Relaxed structures from a DFT study of Cu substituting for Al at the coincidence interface of NiAl(110) with O-terminated α-quartz SiO2(0001)

They can include metastable forms and reference structures, such as a clean host or a free molecule. Learned potentials proposed many of the starting structures, and made any amorphous part.

A periodic cell (Al63CuNi64), relaxed in r2SCAN:
128
Lattice="11.455 0 0 0 11.455 0 0 0 11.455" pbc="T T T"
Ni 5.721 0.006 0.006
Ni 8.596 0.005 0.006
Ni 5.721 2.858 0.006
Ni 8.596 2.858 0.006
Ni 0.004 5.723 0.006
Ni 2.858 5.723 0.006
Ni 5.727 5.728 0
Ni 8.59 5.728 0
Ni 0.005 8.596 0.006
Ni 2.858 8.596 0.006
Ni 5.727 8.591 0
Ni 8.59 8.591 0
Cu 1.431 1.432 1.432
Al 4.253 1.432 1.433
Al 7.159 1.432 1.433
Al 10.065 1.432 1.433
Al 1.431 4.255 1.432
Al 4.297 4.298 1.433
Al 7.159 4.294 1.433
Al 10.02 4.298 1.432
Al 1.431 7.159 1.433
Al 4.293 7.159 1.432
Al 7.159 7.159 1.433
Al 10.024 7.16 1.433
Al 4.297 10.021 1.433
Al 7.159 10.025 1.433
Al 10.02 10.021 1.432
Al 1.431 10.064 1.433
Ni 5.722 0.005 2.859
Ni 8.596 0.005 2.859
Ni 2.876 2.877 2.877
Ni 5.722 2.858 2.859
Ni 8.596 2.858 2.859
Ni 11.44 2.879 2.879
Ni 0.004 5.723 2.859
Ni 2.857 5.723 2.859
Ni 5.727 5.728 2.865
Ni 8.59 5.728 2.865
Ni 0.005 8.596 2.859
Ni 2.858 8.596 2.859
Ni 5.727 8.591 2.865
Ni 8.59 8.591 2.865
Ni 2.876 11.44 2.877
Ni 11.439 11.44 2.879
Al 1.431 1.432 4.254
Al 4.296 1.432 4.298
Al 7.159 1.432 4.295
Al 10.021 1.432 4.298
Al 1.431 4.298 4.298
Al 4.293 4.293 4.294
Al 7.159 4.292 4.293
Al 10.024 4.294 4.295
Al 1.431 7.16 4.295
Al 4.291 7.159 4.293
Al 7.159 7.16 4.297
Al 10.025 7.16 4.293
Al 1.431 10.021 4.298
Al 4.293 10.025 4.295
Al 7.159 10.027 4.293
Al 10.024 10.024 4.295
Ni 0.005 0.006 5.723
Ni 2.857 0.006 5.723
Ni 5.727 0 5.729
Ni 8.59 0 5.729
Ni 0.005 2.858 5.723
Ni 2.858 2.858 5.723
Ni 5.727 2.864 5.729
Ni 8.59 2.864 5.729
Ni 2.863 5.728 5.729
Ni 5.725 5.726 5.727
Ni 8.592 5.726 5.727
Ni 11.454 5.728 5.729
Ni 2.863 8.591 5.729
Ni 5.725 8.593 5.727
Ni 8.592 8.593 5.727
Ni 11.454 8.591 5.729
Al 1.431 1.432 7.16
Al 4.292 1.431 7.16
Al 7.158 1.432 7.16
Al 10.025 1.432 7.16
Al 1.431 4.293 7.16
Al 4.291 4.292 7.16
Al 7.159 4.296 7.16
Al 10.026 4.292 7.16
Al 1.431 7.159 7.16
Al 4.296 7.16 7.16
Al 7.158 7.159 7.16
Al 10.021 7.159 7.16
Al 1.431 10.025 7.16
Al 4.291 10.027 7.16
Al 7.158 10.022 7.16
Al 10.026 10.027 7.16
Ni 0.005 0.005 8.597
Ni 2.857 0.005 8.598
Ni 5.727 0 8.591
Ni 8.59 -0.001 8.591
Ni 0.005 2.858 8.597
Ni 2.858 2.858 8.598
Ni 5.727 2.864 8.591
Ni 8.59 2.864 8.592
Ni 2.863 5.728 8.592
Ni 5.725 5.726 8.593
Ni 8.592 5.726 8.593
Ni 11.454 5.728 8.591
Ni 2.863 8.591 8.591
Ni 5.725 8.593 8.593
Ni 8.592 8.593 8.593
Ni 11.454 8.591 8.591
Al 4.296 1.432 10.022
Al 7.159 1.432 10.026
Al 10.021 1.432 10.022
Al 1.431 4.298 10.022
Al 4.293 4.294 10.026
Al 7.159 4.292 10.027
Al 10.024 4.294 10.025
Al 1.431 7.159 10.025
Al 4.292 7.159 10.027
Al 7.158 7.159 10.023
Al 10.025 7.159 10.027
Al 1.431 10.021 10.022
Al 4.293 10.024 10.025
Al 7.159 10.027 10.027
Al 10.024 10.025 10.026
Al 1.431 1.432 10.067
Ni 2.878 2.879 11.442
Ni 11.441 2.879 11.443
Ni 2.877 11.44 11.441
Ni 11.44 11.441 11.443

A periodic cell (Al91CuNi92O96Si40), relaxed in r2SCAN with the first 54 atoms held:
320
Lattice="8.5906 0 0 0 20.2483 0 -0.2055 -1.1179 22.9978" pbc="T T T"
Al 0.323 1.729 0.011
Al 5.979 9.548 0.025
Al 0.394 13.598 -0.001
Ni 4.376 11.595 0.145
Ni 4.623 15.631 0.084
Ni 7.573 15.771 0.084
Al 6.074 5.73 0.183
Ni 1.766 19.882 0.2
Ni 4.412 19.917 0.238
Ni 7.407 20.069 0.189
Ni 7.306 3.6 0.286
Ni 2.131 4.267 0.263
Ni 1.568 7.398 0.301
Ni 7.726 11.599 0.334
Ni 4.506 3.777 0.377
Ni 7.671 7.635 0.387
Ni 3.167 9.546 0.438
Ni 1.755 11.624 0.533
O 2.204 10.683 20.132
Si 1.721 12.199 20.113
Si 6.151 -0.818 20.418
Si 1.805 7.101 20.401
Si 5.924 9.851 20.381
Si 6.051 14.707 20.443
Si 1.688 17.089 20.406
Si 5.831 4.633 20.533
Si 1.35 2.234 20.606
O 5.475 0.411 21.19
O 1.165 8.38 21.202
O 6.087 8.532 21.294
O 2.344 15.921 21.348
O 1.01 3.581 21.419
O 5.422 11.062 21.354
O 6.557 13.489 21.383
O 5.229 15.69 21.448
O 6.41 18.176 21.432
O 2.326 6.003 21.451
Al 2.36 9.73 21.535
O 0.728 17.831 21.503
O 6.87 3.853 21.569
O 1.46 12.817 21.64
O 1.416 0.973 21.668
O 4.889 5.296 21.715
Al -0.101 4.444 22.546
Al 3.287 5 22.596
Al 5.874 12.322 22.563
Al 5.809 16.915 22.613
Al 5.644 0.659 22.918
Al 0.334 8.46 22.94
Al 3.006 16.685 22.894
Al 0.069 16.781 22.876
Al 2.833 0.674 22.972
Al 2.891 12.56 22.989
Ni 1.487 14.754 22.977
Ni 4.699 13.732 1.824
Ni 4.664 17.789 1.834
Ni 7.372 17.811 1.764
Ni 7.427 13.737 1.923
Al 3.174 15.743 1.941
Ni 1.738 17.767 1.898
Ni 7.425 1.647 2.012
Al 0.363 3.653 2.037
Al 0.327 15.735 1.969
Al 6.06 15.758 1.975
Ni 1.719 1.555 2.069
Ni 4.569 1.606 2.08
Ni 4.498 5.671 2.068
Ni 7.556 5.652 2.066
Al 6.009 7.648 2.085
Al 3.2 7.734 2.055
Ni 7.481 9.662 2.057
Al 6.047 11.709 2.07
Ni 1.756 13.707 2.101
Al 0.268 19.819 2.05
Al 3.124 19.815 2.126
Al 6.005 19.862 2.066
Al 6.002 3.657 2.205
Ni 1.769 5.701 2.183
Ni 4.722 9.708 2.192
Al 3.116 3.59 2.253
Al 0.372 7.697 2.267
Ni 1.691 9.72 2.311
Al 0.284 11.718 2.32
Al 3.269 11.687 2.251
Al 0.263 17.766 3.909
Al 3.2 17.769 3.926
Ni 1.75 15.748 3.958
Ni 7.454 15.748 4.005
Ni 4.626 15.761 3.977
Al 6.034 17.787 3.956
Al 0.281 1.583 4.102
Al 3.14 1.577 4.142
Al 6.039 1.591 4.118
Ni 7.496 3.613 4.116
Al 0.319 5.64 4.144
Al 6.035 5.631 4.109
Ni 4.609 7.649 4.082
Ni 7.442 7.644 4.107
Al 3.219 13.742 4.08
Al 6.033 13.744 4.052
Al 0.297 13.754 4.116
Ni 1.682 19.805 4.086
Ni 4.604 19.807 4.071
Ni 7.462 19.809 4.083
Ni 1.682 3.606 4.181
Ni 4.592 3.606 4.174
Al 3.164 5.638 4.168
Ni 1.8 7.678 4.168
Al 0.289 9.698 4.218
Al 3.213 9.693 4.2
Al 6.069 9.686 4.162
Ni 1.773 11.717 4.242
Ni 4.664 11.708 4.22
Ni 7.426 11.743 4.223
Ni 1.765 17.779 5.817
Ni 7.438 17.754 5.945
Al 3.143 15.75 6.029
Ni 4.575 17.796 6.011
Ni 4.605 1.605 6.149
Ni 7.49 5.641 6.141
Al 6.033 7.646 6.132
Al 0.362 15.785 6.066
Al 6.031 15.755 6.058
Al 3.133 19.823 6.086
Al 6.035 19.809 6.096
Ni 1.673 1.571 6.19
Ni 7.495 1.563 6.187
Al 0.302 3.619 6.218
Al 3.121 3.605 6.172
Al 6.074 3.592 6.183
Ni 4.614 5.6 6.154
Ni 1.714 5.659 6.183
Al 0.312 7.676 6.159
Al 3.2 7.66 6.155
Ni 1.748 9.713 6.221
Ni 4.637 9.682 6.218
Ni 7.463 9.691 6.18
Al 0.297 11.721 6.248
Al 3.206 11.717 6.221
Al 6.054 11.743 6.247
Ni 1.759 13.721 6.153
Ni 4.61 13.745 6.156
Ni 7.476 13.757 6.175
Al 0.307 19.755 6.156
Cu 0.398 17.779 7.854
Al 3.011 17.796 7.929
Ni 4.47 15.809 8.034
Ni 7.607 15.759 8.033
Al 6.065 17.764 7.976
Al 3.149 1.574 8.114
Ni 4.545 3.592 8.144
Al 3.162 5.637 8.143
Al 6.085 5.623 8.11
Ni 1.79 7.685 8.132
Ni 7.442 7.675 8.126
Ni 4.535 19.772 8.062
Ni 7.482 19.796 8.147
Al 6.046 1.512 8.164
Al 0.284 5.686 8.231
Ni 4.608 7.654 8.154
Al 0.288 9.696 8.202
Al 3.195 9.681 8.194
Al 6.071 9.699 8.171
Al 0.363 13.722 8.168
Al 3.215 13.731 8.199
Al 5.967 13.851 8.232
Ni 1.725 -0.39 8.281
Al 0.285 1.585 8.254
Ni 1.726 3.629 8.305
Ni 7.546 3.609 8.276
Ni 1.803 11.725 8.27
Ni 4.634 11.712 8.27
Ni 1.778 15.69 8.301
Ni 7.391 11.777 8.359
Ni 4.504 17.758 9.727
Ni 6.086 15.877 9.82
Ni 7.551 17.834 9.767
Ni 1.644 17.812 9.941
Ni 4.564 1.579 10.005
Ni 1.78 5.656 10.028
Ni 4.666 5.699 9.965
Ni 4.679 9.649 10.025
Ni 7.483 13.814 9.952
Ni 1.842 1.6 10.07
Al 5.967 3.605 10.077
Ni 7.394 5.6 10.147
Ni 0.324 7.635 10.059
Ni 7.449 9.604 10.094
Ni 1.721 9.707 10.054
Ni 1.804 13.646 10.117
Ni 7.374 1.655 10.164
Al 6.083 7.665 10.222
Ni 5.929 19.711 10.159
Al 0.135 -0.369 10.346
Al 0.304 11.752 10.328
Al 0.246 15.857 10.311
Al 3.143 7.677 10.418
Al 3.257 11.614 10.356
Al 3.267 15.827 10.36
Al 3.295 -0.501 10.452
Al 3.249 3.67 10.499
Al 0.398 3.592 10.612
Al 6.043 11.732 10.575
O 4.57 12.352 11.63
Al 6.043 17.559 11.608
O 7.635 11.309 11.704
O 3.153 14.544 11.651
O 0.177 15.322 12.013
Al 5.536 0.881 12.089
Al 0.941 8.039 12.207
Al 1.358 18.352 12.162
O 0.332 -0.425 12.313
O 3.641 4.142 12.269
O 0.649 4.19 12.314
Al 5.268 5.395 12.288
O 7.075 5.594 12.301
O 2.768 7.957 12.293
O 2.919 19.198 12.507
O 7.122 1.437 12.613
O 4.64 17.185 12.626
Si 3.944 13.517 12.651
O 7.245 17.391 12.867
O 0.47 9.434 13.1
O 4.474 1.726 13.174
Si 8.354 5.192 13.183
O 4.988 6.849 13.162
Si 8.153 10.735 13.184
Si 8.202 16.182 13.222
Si 8.285 0.656 13.375
Si 4.038 18.422 13.401
Si 4.019 3.182 13.527
Si 3.827 7.835 13.543
O 5.126 14.287 13.473
O 0.63 6.612 13.694
O 2.959 12.725 13.704
O 0.996 17.223 13.663
O 5.239 19.516 13.717
O 0.406 11.968 13.828
O 0.793 1.696 13.932
O 5.299 4.193 13.954
O 4.421 9.274 13.99
O 6.812 10.407 14.001
O 7.555 15.198 14.342
O 7.647 -0.159 14.644
O 7.801 4.597 14.603
O 2.927 3.095 14.709
Si 1.765 12.185 14.689
O 2.988 7.193 14.77
Si 6.083 14.6 14.76
O 3.31 17.908 14.759
Si 5.71 9.661 14.891
Si 6.154 -0.583 15.087
Si 1.831 17.379 15.113
Si 1.729 2.104 15.179
Si 6.325 4.406 15.232
Si 1.458 6.946 15.161
O 2.041 10.775 15.462
O 6.245 13.198 15.54
O 6.294 8.318 15.595
O 1.733 15.91 15.687
O 2.223 0.705 15.818
O 0.942 8.317 15.844
O 1.518 13.302 15.831
O 5.439 15.695 15.773
O 6.132 18.26 15.844
O 5.463 0.563 15.977
O 5.851 5.71 16.038
O 5.285 10.726 16.017
O 6.228 3.088 16.126
O 1.405 5.659 16.115
O 1.171 18.488 16.063
O 0.974 2.981 16.312
Si 1.545 9.673 16.556
Si 6.06 7.173 16.708
Si 5.728 12.139 16.651
Si 1.575 14.655 16.69
Si 5.754 16.964 16.734
Si 1.712 -0.432 16.845
Si 5.676 1.819 16.961
Si 1.237 4.372 17.094
O 2.829 9.266 17.442
O 4.395 12.662 17.384
O 0.36 10.267 17.485
O 0.199 14.788 17.529
O 4.256 2.203 17.633
O 7.39 7.075 17.631
O 4.76 7.501 17.596
O 2.875 14.742 17.638
O 4.404 17.221 17.597
O 0.459 0.112 17.682
O 6.927 11.947 17.695
O 7.053 16.731 17.67
O 2.983 -0.807 17.751
O -0.117 4.642 17.947
O 2.577 4.222 18.023
O 6.759 1.428 18.069
Si 3.863 8.548 18.445
Si 3.842 13.736 18.445
Si 8.051 11.142 18.513
Si 8.142 15.897 18.521
Si 3.871 18.392 18.594
Si 3.602 3.173 18.745
Si 7.952 5.99 18.687
Si 8.044 0.755 18.757
O 0.804 16.752 19.088
O 4.817 9.605 19.201
O 0.372 12.284 19.234
O 5.108 14.419 19.16
O 5.209 19.067 19.155
O 0.652 6.565 19.432
O 0.19 1.954 19.537
O 4.848 3.885 19.505
O 3.049 7.689 19.556
O 7.33 10.215 19.625
O 2.93 13.097 19.585
O 6.741 5.651 19.697
O 7.592 -0.401 19.781
O 2.769 2.324 19.835
O 7.416 15.315 19.828
O 2.961 17.906 19.83

A periodic cell (Al91CuNi92O96Si40), relaxed in r2SCAN with the first 54 atoms held:
320
Lattice="8.5906 0 0 0 20.2483 0 -0.2055 -1.1179 22.9978" pbc="T T T"
Al 0.323 1.729 0.011
Al 5.979 9.548 0.025
Al 0.394 13.598 -0.001
Ni 4.376 11.595 0.145
Ni 4.623 15.631 0.084
Ni 7.573 15.771 0.084
Al 6.074 5.73 0.183
Ni 1.766 19.882 0.2
Ni 4.412 19.917 0.238
Ni 7.407 20.069 0.189
Ni 7.306 3.6 0.286
Ni 2.131 4.267 0.263
Ni 1.568 7.398 0.301
Ni 7.726 11.599 0.334
Ni 4.506 3.777 0.377
Ni 7.671 7.635 0.387
Ni 3.167 9.546 0.438
Ni 1.755 11.624 0.533
O 2.204 10.683 20.132
Si 1.721 12.199 20.113
Si 6.151 -0.818 20.418
Si 1.805 7.101 20.401
Si 5.924 9.851 20.381
Si 6.051 14.707 20.443
Si 1.688 17.089 20.406
Si 5.831 4.633 20.533
Si 1.35 2.234 20.606
O 5.475 0.411 21.19
O 1.165 8.38 21.202
O 6.087 8.532 21.294
O 2.344 15.921 21.348
O 1.01 3.581 21.419
O 5.422 11.062 21.354
O 6.557 13.489 21.383
O 5.229 15.69 21.448
O 6.41 18.176 21.432
O 2.326 6.003 21.451
Al 2.36 9.73 21.535
O 0.728 17.831 21.503
O 6.87 3.853 21.569
O 1.46 12.817 21.64
O 1.416 0.973 21.668
O 4.889 5.296 21.715
Al -0.101 4.444 22.546
Al 3.287 5 22.596
Al 5.874 12.322 22.563
Al 5.809 16.915 22.613
Al 5.644 0.659 22.918
Al 0.334 8.46 22.94
Al 3.006 16.685 22.894
Al 0.069 16.781 22.876
Al 2.833 0.674 22.972
Al 2.891 12.56 22.989
Ni 1.487 14.754 22.977
Ni 4.699 13.732 1.82
Ni 4.66 17.789 1.835
Ni 7.374 17.812 1.77
Ni 7.426 13.737 1.92
Al 3.175 15.745 1.942
Ni 1.738 17.77 1.904
Ni 7.422 1.649 2.007
Al 0.362 3.655 2.038
Al 0.328 15.736 1.968
Al 6.057 15.76 1.977
Al 0.268 19.821 2.046
Ni 1.72 1.559 2.066
Ni 4.567 1.609 2.078
Ni 4.496 5.673 2.069
Ni 7.554 5.652 2.07
Al 6.008 7.649 2.086
Al 3.198 7.734 2.057
Ni 7.481 9.664 2.056
Al 6.046 11.71 2.067
Ni 1.757 13.707 2.097
Al 3.125 19.815 2.124
Al 6.002 19.863 2.062
Al 6.001 3.661 2.205
Ni 1.767 5.7 2.188
Ni 4.722 9.708 2.188
Al 3.269 11.688 2.249
Al 3.115 3.593 2.256
Al 0.371 7.697 2.267
Ni 1.689 9.72 2.31
Al 0.283 11.718 2.317
Al 0.269 17.769 3.917
Al 3.186 17.774 3.941
Al 6.029 13.747 4.045
Ni 1.752 15.748 3.955
Ni 4.62 15.774 3.983
Ni 7.455 15.752 3.999
Al 6.037 17.79 3.962
Al 0.276 1.593 4.095
Al 3.143 1.583 4.142
Al 6.036 1.595 4.113
Ni 7.492 3.618 4.117
Al 6.035 5.635 4.114
Ni 4.608 7.648 4.083
Ni 7.443 7.646 4.109
Al 0.296 13.749 4.109
Al 3.22 13.745 4.077
Ni 1.685 19.811 4.076
Ni 4.601 19.808 4.067
Ni 7.456 19.811 4.065
Ni 1.678 3.611 4.189
Ni 4.594 3.611 4.178
Al 0.314 5.641 4.151
Al 3.164 5.64 4.175
Ni 1.796 7.679 4.17
Al 0.287 9.698 4.215
Al 3.212 9.692 4.196
Al 6.068 9.684 4.159
Ni 1.775 11.716 4.236
Ni 4.664 11.707 4.217
Ni 7.421 11.743 4.216
Ni 1.72 17.794 5.884
Al 0.356 15.747 6.041
Al 3.139 15.758 6.033
Al 6.032 15.76 6.046
Ni 4.57 17.802 6.001
Ni 7.491 17.758 5.978
Al 6.034 7.648 6.133
Ni 1.769 13.715 6.148
Al 0.291 19.81 6.111
Al 3.133 19.826 6.077
Al 6.034 19.813 6.084
Ni 1.67 1.588 6.175
Ni 4.622 1.611 6.153
Ni 7.47 1.581 6.191
Al 0.295 3.625 6.237
Al 3.124 3.613 6.178
Al 6.074 3.603 6.186
Ni 4.622 5.602 6.169
Ni 7.487 5.644 6.159
Ni 1.704 5.66 6.188
Al 0.309 7.677 6.163
Al 3.195 7.662 6.154
Ni 1.746 9.713 6.215
Ni 4.635 9.681 6.214
Ni 7.463 9.691 6.177
Al 0.296 11.723 6.24
Al 3.208 11.716 6.216
Al 6.052 11.739 6.241
Ni 4.612 13.747 6.152
Ni 7.463 13.749 6.17
Ni 4.486 15.797 8.03
Ni 7.589 15.764 8.023
Al 0.353 17.777 7.954
Al 3.081 17.802 7.957
Al 6.033 17.766 7.96
Ni 4.545 19.791 8.047
Al 3.137 1.582 8.083
Ni 4.55 3.599 8.132
Al 3.156 5.644 8.132
Al 6.081 5.607 8.14
Ni 1.786 7.688 8.136
Ni 4.609 7.666 8.138
Ni 7.436 7.672 8.13
Ni 7.467 19.795 8.126
Al 0.283 1.585 8.236
Al 6.048 1.551 8.21
Al 0.287 9.695 8.194
Al 3.192 9.683 8.19
Al 6.072 9.7 8.168
Al 0.366 13.732 8.155
Al 3.216 13.729 8.197
Al 5.962 13.835 8.237
Ni 1.718 19.837 8.222
Ni 1.734 3.632 8.336
Ni 7.532 3.611 8.295
Al 0.282 5.686 8.25
Ni 1.798 11.727 8.261
Ni 4.632 11.708 8.263
Ni 7.397 11.777 8.349
Ni 1.78 15.712 8.284
Ni 6.075 15.844 9.843
Ni 4.556 17.766 9.759
Ni 7.466 17.835 9.793
Ni 7.495 13.816 9.944
Ni 4.493 1.541 9.974
Ni 1.803 5.655 10.033
Ni 4.635 5.759 9.952
Ni 1.712 9.709 10.047
Ni 4.679 9.66 10.018
Ni 1.68 17.815 9.951
Ni 1.834 1.591 10.052
Cu 5.93 3.607 10.137
Ni 0.319 7.628 10.065
Ni 7.456 9.609 10.09
Ni 1.797 13.658 10.109
Ni 7.438 1.673 10.164
Ni 7.375 5.611 10.152
Al 6.08 7.679 10.23
Ni 5.927 19.744 10.154
Al 0.124 -0.381 10.335
Al 3.254 11.621 10.348
Al 0.306 11.758 10.324
Al 0.241 15.873 10.308
Al 3.143 7.693 10.419
Al 3.293 15.826 10.354
Al 3.336 3.674 10.48
Al 3.293 19.734 10.47
Al 0.384 3.615 10.597
Al 6.043 11.74 10.568
O 4.569 12.355 11.622
O 3.154 14.546 11.646
O 7.633 11.313 11.699
Al 5.997 17.514 11.661
Al 5.56 1.002 12.003
O 0.183 15.339 12.009
Al 5.286 5.366 12.238
Al 0.948 8.045 12.208
Al 1.352 18.358 12.175
O 0.312 -0.431 12.306
O 3.667 4.126 12.256
O 0.677 4.205 12.294
O 7.09 5.584 12.273
O 2.773 7.957 12.292
O 7.163 1.489 12.546
O 2.905 19.201 12.531
Si 3.946 13.52 12.646
O 4.592 17.165 12.669
O 7.217 17.369 12.897
O 4.993 6.816 13.135
O 0.474 9.441 13.094
O 4.52 1.727 13.184
Si 8.366 5.192 13.165
Si 8.154 10.741 13.179
Si 8.2 16.174 13.231
Si 8.28 0.677 13.351
Si 4.014 18.422 13.437
Si 4.041 3.18 13.527
Si 3.844 7.809 13.531
O 5.13 14.286 13.469
O 0.636 6.616 13.683
O 2.961 12.725 13.698
O 0.98 17.227 13.673
O 0.407 11.973 13.822
O 5.221 19.483 13.755
O 0.803 1.697 13.916
O 5.311 4.194 13.953
O 4.44 9.249 13.978
O 6.817 10.41 13.999
O 7.566 15.171 14.342
O 7.619 -0.114 14.618
O 7.811 4.596 14.584
O 2.936 3.087 14.696
Si 1.766 12.187 14.684
O 3.001 7.174 14.76
Si 6.083 14.601 14.759
O 3.281 17.915 14.796
Si 5.716 9.656 14.886
Si 6.145 -0.576 15.094
Si 1.8 17.386 15.132
Si 1.734 2.102 15.168
Si 6.339 4.408 15.225
Si 1.468 6.943 15.151
O 2.042 10.778 15.457
O 6.228 13.203 15.548
O 6.307 8.32 15.597
O 1.698 15.919 15.708
O 2.219 0.703 15.813
O 0.957 8.317 15.832
O 1.52 13.305 15.825
O 5.448 15.715 15.755
O 6.171 18.28 15.879
O 5.456 0.567 15.99
O 5.87 5.712 16.036
O 5.277 10.723 16.005
O 6.244 3.091 16.123
O 1.405 5.659 16.108
O 1.133 18.5 16.071
O 0.981 2.985 16.3
Si 1.553 9.672 16.55
Si 6.07 7.175 16.708
Si 5.724 12.13 16.65
Si 1.574 14.65 16.696
Si 5.767 16.97 16.735
Si 1.704 -0.427 16.846
Si 5.678 1.829 16.961
Si 1.238 4.373 17.087
O 2.837 9.265 17.436
O 4.395 12.643 17.399
O 0.367 10.258 17.485
O 4.256 2.219 17.625
O 7.397 7.081 17.637
O 4.766 7.499 17.593
O 2.888 14.737 17.625
O 0.208 14.762 17.554
O 4.415 17.221 17.599
O 2.975 -0.817 17.744
O 0.462 0.132 17.688
O 6.931 11.932 17.684
O 7.06 16.709 17.671
O -0.118 4.643 17.938
O 2.573 4.228 18.023
O 6.754 1.439 18.078
Si 3.866 8.545 18.443
Si 3.845 13.732 18.445
Si 8.055 11.134 18.51
Si 8.148 15.884 18.528
Si 3.872 18.391 18.591
Si 3.599 3.179 18.744
Si 7.954 5.988 18.686
Si 8.038 0.763 18.761
O 0.807 16.747 19.088
O 4.817 9.602 19.201
O 0.371 12.277 19.233
O 5.112 14.416 19.158
O 5.205 19.071 19.157
O 0.652 6.558 19.436
O 0.18 1.96 19.547
O 4.843 3.888 19.509
O 3.047 7.688 19.552
O 7.33 10.211 19.624
O 2.924 13.104 19.586
O 6.742 5.648 19.694
O 7.591 -0.4 19.78
O 2.766 2.323 19.829
O 7.42 15.315 19.84
O 2.962 17.904 19.828
